Relaxed structures from a DFT study of these cases:
- tricarbonyl(trimethylenemethane)ruthenium adsorbed on bare Pt(111)
- the reaction Ru(tmm)(CO)3 → Ru(tmm)(CO)2* + CO* (Ru(tmm)(CO)3 = tricarbonyl(trimethylenemethane)ruthenium) on bare Pt(111)
- the reaction Ru(tmm)(CO)3 → C7H5O3Ru* + H* (by C-H scission; Ru(tmm)(CO)3 = tricarbonyl(trimethylenemethane)ruthenium) on bare Pt(111)

They can include metastable forms and reference structures, such as a clean host or a free molecule. Learned potentials proposed many of the starting structures, and made any amorphous part.

A slab (C7H6O3Pt64Ru), relaxed in r2SCAN+rVV10 with the first 32 atoms held:
81
Lattice="11.1024 0 0 -5.5512 9.615 0 0 0 27.5" pbc="T T F"
Pt 0 1.602 6
Pt 2.776 1.602 6
Pt 5.551 1.602 6
Pt 8.327 1.602 6
Pt -1.388 4.006 6
Pt 1.388 4.006 6
Pt 4.163 4.006 6
Pt 6.939 4.006 6
Pt -2.776 6.41 6
Pt 0 6.41 6
Pt 2.776 6.41 6
Pt 5.551 6.41 6
Pt -4.163 8.814 6
Pt -1.388 8.814 6
Pt 1.388 8.814 6
Pt 4.163 8.814 6
Pt 1.388 0.801 8.266
Pt 4.163 0.801 8.266
Pt 6.939 0.801 8.266
Pt 9.715 0.801 8.266
Pt 0 3.205 8.266
Pt 2.776 3.205 8.266
Pt 5.551 3.205 8.266
Pt 8.327 3.205 8.266
Pt -1.388 5.609 8.266
Pt 1.388 5.609 8.266
Pt 4.163 5.609 8.266
Pt 6.939 5.609 8.266
Pt -2.776 8.012 8.266
Pt 0 8.012 8.266
Pt 2.776 8.012 8.266
Pt 5.551 8.012 8.266
Pt 5.572 0.032 10.493
Pt -1.37 2.397 10.48
Pt 1.4 2.416 10.502
Pt 4.183 2.423 10.501
Pt 6.957 2.456 10.547
Pt -2.762 4.824 10.536
Pt 0.024 4.838 10.533
Pt 2.806 4.812 10.509
Pt -1.35 7.224 10.51
Pt 4.164 7.192 10.535
Pt 6.901 7.238 10.509
Pt -5.535 9.606 10.536
Pt -2.782 9.612 10.523
Pt 2.776 9.608 10.485
Pt 5.602 4.832 10.604
Pt 1.368 7.199 10.577
Pt -1.26 3.921 12.732
Pt -2.793 6.575 12.671
Pt 0.052 1.589 12.788
Pt 2.827 1.644 12.783
Pt 5.593 1.635 12.794
Pt 8.373 1.583 12.767
Pt 1.458 4.011 12.797
Pt 4.203 4.033 12.804
Pt 2.773 6.421 12.805
Pt 1.404 8.837 12.802
Pt 4.15 8.831 12.775
Pt -1.334 8.897 12.764
Pt 7.03 4.026 13.018
Pt 5.549 6.457 12.974
Pt -4.132 8.877 12.955
Pt -0.037 6.419 13.084
Ru -2.133 5.214 14.768
C 7.306 4.043 15.028
C -4.006 8.661 15.027
C -0.539 6.477 15.07
C 5.583 6.681 15.062
H 4.768 7.391 15.228
H -4.849 9.284 15.347
C 6.877 7.263 15.418
H -3.06 9.072 15.377
H 5.369 5.719 15.521
O 6.671 3.532 15.866
O 0.003 7.071 15.917
C -1.322 4.119 16.041
C -3.282 6.569 16.215
H -2.505 7.18 16.663
O -0.785 3.41 16.765
H 7.402 5.814 16.874

A slab (C7H6O3Pt64Ru), relaxed in r2SCAN+rVV10 with the first 32 atoms held:
81
Lattice="11.1024 0 0 -5.5512 9.615 0 0 0 27.5" pbc="T T F"
Pt 0 1.602 6
Pt 2.776 1.602 6
Pt 5.551 1.602 6
Pt 8.327 1.602 6
Pt -1.388 4.006 6
Pt 1.388 4.006 6
Pt 4.163 4.006 6
Pt 6.939 4.006 6
Pt -2.776 6.41 6
Pt 0 6.41 6
Pt 2.776 6.41 6
Pt 5.551 6.41 6
Pt -4.163 8.814 6
Pt -1.388 8.814 6
Pt 1.388 8.814 6
Pt 4.163 8.814 6
Pt 1.388 0.801 8.266
Pt 4.163 0.801 8.266
Pt 6.939 0.801 8.266
Pt 9.715 0.801 8.266
Pt 0 3.205 8.266
Pt 2.776 3.205 8.266
Pt 5.551 3.205 8.266
Pt 8.327 3.205 8.266
Pt -1.388 5.609 8.266
Pt 1.388 5.609 8.266
Pt 4.163 5.609 8.266
Pt 6.939 5.609 8.266
Pt -2.776 8.012 8.266
Pt 0 8.012 8.266
Pt 2.776 8.012 8.266
Pt 5.551 8.012 8.266
Pt -1.379 2.402 10.478
Pt 1.444 2.371 10.531
Pt 6.894 2.373 10.534
Pt -2.769 4.804 10.475
Pt 0.006 4.801 10.478
Pt 2.791 4.795 10.49
Pt 5.547 4.796 10.499
Pt -4.155 7.221 10.499
Pt 1.392 7.214 10.494
Pt 4.17 7.207 10.496
Pt -1.383 7.266 10.534
Pt -5.532 9.608 10.49
Pt 2.775 9.61 10.493
Pt 2.806 0.024 10.631
Pt 5.532 0.011 10.598
Pt 4.158 2.366 10.631
Pt -0.025 1.59 12.734
Pt 1.387 4.035 12.735
Pt 6.978 4.052 12.749
Pt -2.795 6.355 12.749
Pt 8.4 1.59 12.751
Pt -1.372 3.998 12.782
Pt 4.167 4.029 12.798
Pt 0.048 6.353 12.751
Pt 2.805 6.404 12.785
Pt 5.553 6.409 12.788
Pt -4.18 8.8 12.798
Pt 1.448 8.78 12.781
Pt 4.184 8.792 12.785
Pt 5.672 1.654 12.979
Pt -1.372 8.685 12.98
Pt 2.687 1.654 13.171
C 6.028 1.966 14.866
C -1.46 8.219 14.864
H 0.865 1.666 15.092
C 1.854 2.133 15.068
H 1.76 3.222 15.092
Ru 4.37 0.685 15.207
O 6.776 2.545 15.552
O -1.585 7.285 15.554
H 4.014 3.36 16.127
H -3.673 9.266 16.133
C 2.706 1.644 16.159
C 5.518 0.022 16.517
C 2.651 0.284 16.555
C 3.856 2.374 16.551
O 0.663 9.232 17.329
H 4.313 2.196 17.517
H -2.514 9.596 17.52

A slab (C7H6O3Pt64Ru), relaxed in r2SCAN+rVV10 with the first 32 atoms held:
81
Lattice="11.1024 0 0 -5.5512 9.615 0 0 0 27.5" pbc="T T F"
Pt 0 1.602 6
Pt 2.776 1.602 6
Pt 5.551 1.602 6
Pt 8.327 1.602 6
Pt -1.388 4.006 6
Pt 1.388 4.006 6
Pt 4.163 4.006 6
Pt 6.939 4.006 6
Pt -2.776 6.41 6
Pt 0 6.41 6
Pt 2.776 6.41 6
Pt 5.551 6.41 6
Pt -4.163 8.814 6
Pt -1.388 8.814 6
Pt 1.388 8.814 6
Pt 4.163 8.814 6
Pt 1.388 0.801 8.266
Pt 4.163 0.801 8.266
Pt 6.939 0.801 8.266
Pt 9.715 0.801 8.266
Pt 0 3.205 8.266
Pt 2.776 3.205 8.266
Pt 5.551 3.205 8.266
Pt 8.327 3.205 8.266
Pt -1.388 5.609 8.266
Pt 1.388 5.609 8.266
Pt 4.163 5.609 8.266
Pt 6.939 5.609 8.266
Pt -2.776 8.012 8.266
Pt 0 8.012 8.266
Pt 2.776 8.012 8.266
Pt 5.551 8.012 8.266
Pt -1.385 2.409 10.495
Pt 4.161 2.409 10.496
Pt 6.939 2.403 10.498
Pt 1.388 2.458 10.541
Pt -2.769 4.807 10.495
Pt 5.544 4.807 10.495
Pt -4.163 7.214 10.483
Pt -1.341 7.184 10.54
Pt 4.116 7.184 10.541
Pt -5.548 9.613 10.483
Pt -2.778 9.613 10.483
Pt 0.003 9.609 10.495
Pt 2.772 9.609 10.496
Pt 0.022 4.819 10.591
Pt 2.754 4.821 10.591
Pt 1.387 7.186 10.591
Pt -0.025 1.561 12.761
Pt 2.802 1.56 12.76
Pt 5.561 1.607 12.788
Pt 8.317 1.608 12.788
Pt -1.429 3.981 12.781
Pt 4.205 3.983 12.781
Pt 6.939 3.994 12.788
Pt -2.824 6.407 12.761
Pt 5.599 6.408 12.761
Pt -4.163 8.813 12.789
Pt -1.41 8.854 12.761
Pt 1.386 8.861 12.781
Pt 4.186 8.857 12.76
Pt 1.389 3.915 12.983
Pt -0.079 6.453 12.981
Pt 2.853 6.457 12.982
C 1.405 3.533 14.896
C -0.413 6.627 14.896
C 3.176 6.659 14.895
Ru 1.391 5.605 15.26
O 1.419 2.563 15.553
O -1.259 7.1 15.554
O 4.009 7.155 15.553
C 0.194 4.901 17.025
C 2.599 4.924 17.026
C 1.376 6.995 17.025
H 0.182 3.824 17.115
H 2.633 3.847 17.117
H -0.755 5.41 17.115
H 3.538 5.452 17.116
H 0.449 7.544 17.113
H 2.292 7.563 17.115
C 1.39 5.606 17.346

A slab (C7H6O3Pt64Ru), relaxed in r2SCAN+rVV10 with the first 32 atoms held:
81
Lattice="11.1024 0 0 -5.5512 9.615 0 0 0 27.5" pbc="T T F"
Pt 0 1.602 6
Pt 2.776 1.602 6
Pt 5.551 1.602 6
Pt 8.327 1.602 6
Pt -1.388 4.006 6
Pt 1.388 4.006 6
Pt 4.163 4.006 6
Pt 6.939 4.006 6
Pt -2.776 6.41 6
Pt 0 6.41 6
Pt 2.776 6.41 6
Pt 5.551 6.41 6
Pt -4.163 8.814 6
Pt -1.388 8.814 6
Pt 1.388 8.814 6
Pt 4.163 8.814 6
Pt 1.388 0.801 8.266
Pt 4.163 0.801 8.266
Pt 6.939 0.801 8.266
Pt 9.715 0.801 8.266
Pt 0 3.205 8.266
Pt 2.776 3.205 8.266
Pt 5.551 3.205 8.266
Pt 8.327 3.205 8.266
Pt -1.388 5.609 8.266
Pt 1.388 5.609 8.266
Pt 4.163 5.609 8.266
Pt 6.939 5.609 8.266
Pt -2.776 8.012 8.266
Pt 0 8.012 8.266
Pt 2.776 8.012 8.266
Pt 5.551 8.012 8.266
Pt 2.776 0.011 10.477
Pt 1.377 2.393 10.498
Pt 4.175 2.393 10.498
Pt 6.968 2.369 10.546
Pt 9.686 2.369 10.546
Pt 0.01 4.797 10.478
Pt 2.775 4.816 10.496
Pt 5.541 4.797 10.478
Pt 8.327 4.795 10.484
Pt -1.38 7.212 10.488
Pt 6.931 7.212 10.488
Pt 1.406 7.251 10.54
Pt 4.146 7.251 10.54
Pt 0.045 9.604 10.545
Pt 5.506 9.604 10.546
Pt 8.327 0.021 10.687
Pt -1.353 4.02 12.735
Pt 6.904 4.02 12.735
Pt -0.014 6.354 12.749
Pt 5.566 6.354 12.748
Pt -4.107 8.818 12.745
Pt -1.444 8.817 12.745
Pt 0.038 1.637 12.796
Pt 2.776 1.61 12.797
Pt 5.514 1.637 12.796
Pt 1.401 3.992 12.798
Pt 4.151 3.992 12.798
Pt 2.776 6.338 12.792
Pt -2.775 6.394 12.757
Pt 1.289 8.767 12.981
Pt 4.262 8.768 12.981
Pt 8.328 1.676 13.157
C 0.822 8.591 14.862
C 4.723 8.577 14.861
C 8.332 2.652 15.051
H -1.872 3.276 15.072
H 7.435 3.278 15.076
Ru 2.774 9.364 15.216
O -0.057 8.24 15.547
O 5.596 8.214 15.548
H -0.631 1.39 16.121
H 6.192 1.402 16.132
C 8.333 1.678 16.15
C 9.537 1.044 16.549
C 2.773 8.047 16.531
C 7.127 1.05 16.554
O 2.772 7.245 17.346
H 7.059 0.574 17.524
H 9.608 0.569 17.519

A slab (C7H6O3Pt64Ru), relaxed in r2SCAN+rVV10 with the first 32 atoms held:
81
Lattice="11.1024 0 0 -5.5512 9.615 0 0 0 27.5" pbc="T T F"
Pt 0 1.602 6
Pt 2.776 1.602 6
Pt 5.551 1.602 6
Pt 8.327 1.602 6
Pt -1.388 4.006 6
Pt 1.388 4.006 6
Pt 4.163 4.006 6
Pt 6.939 4.006 6
Pt -2.776 6.41 6
Pt 0 6.41 6
Pt 2.776 6.41 6
Pt 5.551 6.41 6
Pt -4.163 8.814 6
Pt -1.388 8.814 6
Pt 1.388 8.814 6
Pt 4.163 8.814 6
Pt 1.388 0.801 8.266
Pt 4.163 0.801 8.266
Pt 6.939 0.801 8.266
Pt 9.715 0.801 8.266
Pt 0 3.205 8.266
Pt 2.776 3.205 8.266
Pt 5.551 3.205 8.266
Pt 8.327 3.205 8.266
Pt -1.388 5.609 8.266
Pt 1.388 5.609 8.266
Pt 4.163 5.609 8.266
Pt 6.939 5.609 8.266
Pt -2.776 8.012 8.266
Pt 0 8.012 8.266
Pt 2.776 8.012 8.266
Pt 5.551 8.012 8.266
Pt -0.003 0.05 10.549
Pt 8.335 0.033 10.53
Pt 4.157 2.409 10.47
Pt 6.968 2.42 10.534
Pt 2.747 4.805 10.495
Pt 5.605 4.811 10.512
Pt -4.154 7.224 10.486
Pt -1.374 7.188 10.496
Pt 1.387 7.201 10.493
Pt 4.171 7.226 10.484
Pt -2.777 9.611 10.485
Pt 0.008 9.604 10.479
Pt -1.378 2.405 10.644
Pt 1.356 2.419 10.566
Pt -2.75 4.775 10.582
Pt -0.022 4.771 10.606
Pt 2.802 1.568 12.745
Pt 5.514 1.561 12.716
Pt 4.214 4.044 12.703
Pt 0.026 6.44 12.812
Pt -2.776 6.482 12.761
Pt 2.815 6.468 12.772
Pt 5.557 6.48 12.776
Pt -4.156 8.823 12.785
Pt -1.381 8.809 12.778
Pt 1.383 8.791 12.776
Pt 4.164 8.822 12.801
Pt 8.274 1.54 12.922
Pt 6.88 4.029 12.926
Pt 1.54 4.056 12.903
Pt 0.018 1.583 13.04
Pt -1.406 4.094 13.021
C 7.867 1.886 14.933
C 7.742 3.35 14.944
C 2.094 3.76 14.882
C 6.492 4.022 15.028
C -2.106 4.125 14.988
C 0.275 1.575 15.053
H 6.955 1.364 15.22
Ru 0.198 3.538 15.206
H 5.604 3.444 15.258
O 3.18 3.838 15.334
H -2.252 5.156 15.313
H 6.477 5.051 15.373
H 8.733 1.518 15.484
O 0.397 0.638 15.752
H -1.521 3.587 15.831
C 0.59 3.558 17.025
O 0.874 3.555 18.137

A slab (C7H6O3Pt64Ru), relaxed in r2SCAN+rVV10 with the first 32 atoms held:
81
Lattice="11.1024 0 0 -5.5512 9.615 0 0 0 27.5" pbc="T T F"
Pt 0 1.602 6
Pt 2.776 1.602 6
Pt 5.551 1.602 6
Pt 8.327 1.602 6
Pt -1.388 4.006 6
Pt 1.388 4.006 6
Pt 4.163 4.006 6
Pt 6.939 4.006 6
Pt -2.776 6.41 6
Pt 0 6.41 6
Pt 2.776 6.41 6
Pt 5.551 6.41 6
Pt -4.163 8.814 6
Pt -1.388 8.814 6
Pt 1.388 8.814 6
Pt 4.163 8.814 6
Pt 1.388 0.801 8.266
Pt 4.163 0.801 8.266
Pt 6.939 0.801 8.266
Pt 9.715 0.801 8.266
Pt 0 3.205 8.266
Pt 2.776 3.205 8.266
Pt 5.551 3.205 8.266
Pt 8.327 3.205 8.266
Pt -1.388 5.609 8.266
Pt 1.388 5.609 8.266
Pt 4.163 5.609 8.266
Pt 6.939 5.609 8.266
Pt -2.776 8.012 8.266
Pt 0 8.012 8.266
Pt 2.776 8.012 8.266
Pt 5.551 8.012 8.266
Pt 8.323 0.015 10.498
Pt -1.403 2.446 10.546
Pt 1.377 2.41 10.484
Pt 4.168 2.41 10.488
Pt 6.953 2.448 10.546
Pt -0.044 4.8 10.546
Pt 2.771 4.821 10.478
Pt 5.595 4.803 10.54
Pt -4.137 7.176 10.54
Pt -1.419 7.177 10.546
Pt 1.373 7.207 10.498
Pt 4.171 7.207 10.496
Pt -2.779 9.607 10.488
Pt 0.01 9.609 10.477
Pt 5.537 9.611 10.478
Pt -2.756 4.797 10.687
Pt -0.004 1.565 12.735
Pt 5.527 1.552 12.745
Pt 1.417 4.029 12.736
Pt 4.108 4.021 12.748
Pt -4.204 8.854 12.749
Pt -1.355 8.86 12.745
Pt 2.762 1.61 12.757
Pt 8.338 1.552 12.796
Pt 0.049 6.425 12.796
Pt 2.77 6.427 12.799
Pt 5.489 6.446 12.792
Pt 1.395 8.809 12.797
Pt 4.145 8.809 12.798
Pt 6.85 3.945 12.981
Pt -2.766 6.519 12.981
Pt -1.325 3.968 13.158
C 6.463 3.629 14.862
C -2.691 7.013 14.861
H -0.398 2.387 15.077
C -0.482 3.477 15.053
H 0.512 3.934 15.073
Ru 8.11 4.934 15.216
O 5.72 3.045 15.548
O -2.561 7.95 15.546
H 8.464 2.263 16.144
H -0.491 5.964 16.113
C -1.321 3.973 16.152
C -1.261 5.334 16.544
C 6.969 5.595 16.528
C 8.633 3.25 16.561
O 6.273 5.995 17.343
H 8.19 3.435 17.532
H -1.635 5.639 17.513

A slab (C7H6O3Pt64Ru), relaxed in r2SCAN+rVV10 with the first 32 atoms held:
81
Lattice="11.1024 0 0 -5.5512 9.615 0 0 0 27.5" pbc="T T F"
Pt 0 1.602 6
Pt 2.776 1.602 6
Pt 5.551 1.602 6
Pt 8.327 1.602 6
Pt -1.388 4.006 6
Pt 1.388 4.006 6
Pt 4.163 4.006 6
Pt 6.939 4.006 6
Pt -2.776 6.41 6
Pt 0 6.41 6
Pt 2.776 6.41 6
Pt 5.551 6.41 6
Pt -4.163 8.814 6
Pt -1.388 8.814 6
Pt 1.388 8.814 6
Pt 4.163 8.814 6
Pt 1.388 0.801 8.266
Pt 4.163 0.801 8.266
Pt 6.939 0.801 8.266
Pt 9.715 0.801 8.266
Pt 0 3.205 8.266
Pt 2.776 3.205 8.266
Pt 5.551 3.205 8.266
Pt 8.327 3.205 8.266
Pt -1.388 5.609 8.266
Pt 1.388 5.609 8.266
Pt 4.163 5.609 8.266
Pt 6.939 5.609 8.266
Pt -2.776 8.012 8.266
Pt 0 8.012 8.266
Pt 2.776 8.012 8.266
Pt 5.551 8.012 8.266
Pt 5.579 0.005 10.543
Pt -1.382 2.401 10.497
Pt 1.394 2.406 10.506
Pt 4.171 2.403 10.493
Pt 6.942 2.431 10.512
Pt -2.778 4.818 10.521
Pt 0.007 4.815 10.505
Pt 2.781 4.81 10.496
Pt -1.387 7.218 10.509
Pt 1.391 7.241 10.544
Pt 4.181 7.204 10.531
Pt 6.918 7.225 10.546
Pt -5.531 9.611 10.529
Pt -2.783 9.607 10.529
Pt 2.76 9.61 10.535
Pt 5.564 4.832 10.552
Pt 0.026 1.612 12.792
Pt 2.791 1.625 12.792
Pt 8.361 1.645 12.772
Pt 5.548 1.663 12.788
Pt -1.343 3.987 12.797
Pt 1.411 4.002 12.794
Pt 4.176 4.008 12.796
Pt 0.006 6.383 12.792
Pt 2.789 6.373 12.769
Pt -2.753 6.471 12.779
Pt 4.195 8.844 12.755
Pt -1.391 8.852 12.772
Pt 6.954 4.019 12.862
Pt 5.539 6.407 12.96
Pt -4.14 8.821 12.956
Pt 1.4 8.827 12.953
C 1.384 8.808 14.783
Ru -2.52 5.001 14.918
C 5.44 6.605 15.043
C -4.154 8.601 15.032
H 4.598 7.29 15.178
H -5.017 9.223 15.295
C 6.709 7.208 15.427
H -3.231 9.016 15.434
H 5.247 5.63 15.487
C 8.084 3.515 15.878
C -0.982 5.127 15.905
O 1.375 8.787 15.925
C -3.48 6.512 16.259
O 7.763 2.557 16.431
O -0.003 5.182 16.507
H -2.689 7.119 16.688
H 7.153 5.83 16.963

A slab (C7H6O3Pt64Ru), relaxed in r2SCAN+rVV10 with the first 32 atoms held:
81
Lattice="11.1024 0 0 -5.5512 9.615 0 0 0 27.5" pbc="T T F"
Pt 0 1.602 6
Pt 2.776 1.602 6
Pt 5.551 1.602 6
Pt 8.327 1.602 6
Pt -1.388 4.006 6
Pt 1.388 4.006 6
Pt 4.163 4.006 6
Pt 6.939 4.006 6
Pt -2.776 6.41 6
Pt 0 6.41 6
Pt 2.776 6.41 6
Pt 5.551 6.41 6
Pt -4.163 8.814 6
Pt -1.388 8.814 6
Pt 1.388 8.814 6
Pt 4.163 8.814 6
Pt 1.388 0.801 8.266
Pt 4.163 0.801 8.266
Pt 6.939 0.801 8.266
Pt 9.715 0.801 8.266
Pt 0 3.205 8.266
Pt 2.776 3.205 8.266
Pt 5.551 3.205 8.266
Pt 8.327 3.205 8.266
Pt -1.388 5.609 8.266
Pt 1.388 5.609 8.266
Pt 4.163 5.609 8.266
Pt 6.939 5.609 8.266
Pt -2.776 8.012 8.266
Pt 0 8.012 8.266
Pt 2.776 8.012 8.266
Pt 5.551 8.012 8.266
Pt 2.768 0.014 10.522
Pt 5.581 0.033 10.47
Pt -1.37 2.401 10.479
Pt 1.395 2.416 10.518
Pt 4.18 2.422 10.515
Pt 6.966 2.465 10.534
Pt 0.027 4.828 10.542
Pt 2.797 4.808 10.524
Pt -1.36 7.213 10.516
Pt 4.162 7.189 10.534
Pt 6.918 7.231 10.504
Pt 2.787 9.608 10.483
Pt 5.587 4.821 10.603
Pt -2.762 4.854 10.581
Pt 1.36 7.196 10.571
Pt -5.524 9.594 10.55
Pt -1.286 3.918 12.736
Pt -1.27 8.915 12.705
Pt -0.002 1.584 12.805
Pt 2.811 1.6 12.817
Pt 5.615 1.624 12.783
Pt 8.363 1.581 12.77
Pt 1.399 4.026 12.844
Pt 4.21 4.035 12.84
Pt 2.749 6.437 12.813
Pt -2.838 6.646 12.76
Pt 1.411 8.83 12.803
Pt 4.123 8.82 12.793
Pt 5.495 6.43 12.945
Pt 7.007 4.008 13.001
Pt -4.235 8.917 12.959
Pt -0.057 6.394 13.102
H 2.808 3.22 13.726
C -3.289 7.884 14.421
Ru -2.213 5.118 14.816
H -2.431 8.384 14.883
C 7.218 3.938 15.015
C 5.755 6.582 14.999
C -0.523 6.307 15.098
C -3.935 6.92 15.302
H 5.136 7.445 15.267
H 5.387 5.696 15.515
O 6.573 3.41 15.833
O 0.07 6.818 15.965
C -1.439 3.958 16.053
C -3.231 6.398 16.405
O -0.945 3.226 16.783
H -2.416 6.978 16.824
H 7.33 5.77 17.104
